Relaxed crystal structures

CaZrO3 (Pnma), relaxed in PBE:
{"group": "Pnma", "cell": {"a": 5.803, "b": 8.067, "c": 5.614}, "sites": [["Ca", "4c", 0.05, 0.25, 0.4867], ["Zr", "4a", 0, 0, 0], ["O", "4c", 0.459, 0.25, 0.6071], ["O", "8d", 0.2006, 0.5569, 0.6982]]}

MgSeO3 (Pnma), relaxed in PBE:
{"group": "Pnma", "cell": {"a": 5.995, "b": 7.783, "c": 5.068}, "sites": [["Se", "4c", 0.9764, 0.25, 0.4822], ["Mg", "4a", 0, 0, 0], ["O", "4c", 0.4284, 0.25, 0.6792], ["O", "8d", 0.1835, 0.5791, 0.6399]]}

CaSeO3 (Pnma), relaxed in PBE:
{"group": "Pnma", "cell": {"a": 6.516, "b": 8.489, "c": 5.414}, "sites": [["Se", "4c", 0.9681, 0.25, 0.4834], ["Ca", "4a", 0, 0, 0], ["O", "4c", 0.4178, 0.25, 0.7029], ["O", "8d", 0.1744, 0.5926, 0.6293]]}

CaSO3 (Pnma), relaxed in PBE:
{"group": "Pnma", "cell": {"a": 6.788, "b": 8.385, "c": 5.05}, "sites": [["S", "4c", 0.9401, 0.25, 0.4768], ["Ca", "4a", 0, 0, 0], ["O", "4c", 0.4279, 0.25, 0.715], ["O", "8d", 0.1808, 0.6013, 0.6105]]}

CaCO3 (Pnma), relaxed in PBE:
{"group": "Pnma", "cell": {"a": 6.671, "b": 8.506, "c": 4.534}, "sites": [["C", "4c", 0.8649, 0.25, 0.5223], ["Ca", "4a", 0, 0, 0], ["O", "4c", 0.4563, 0.25, 0.7276], ["O", "8d", 0.1816, 0.6172, 0.6017]]}

MgCO3 (Pnma), relaxed in PBE:
{"group": "Pnma", "cell": {"a": 5.947, "b": 7.654, "c": 4.382}, "sites": [["C", "4c", 0.8641, 0.25, 0.5047], ["Mg", "4a", 0, 0, 0], ["O", "4c", 0.4498, 0.25, 0.726], ["O", "8d", 0.1835, 0.6037, 0.6299]]}

SrCO3 (Pnma), relaxed in PBE:
{"group": "Pnma", "cell": {"a": 7.13, "b": 8.985, "c": 4.641}, "sites": [["C", "4c", 0.8662, 0.25, 0.5289], ["Sr", "4a", 0, 0, 0], ["O", "4c", 0.4624, 0.25, 0.7361], ["O", "8d", 0.1816, 0.6239, 0.5879]]}
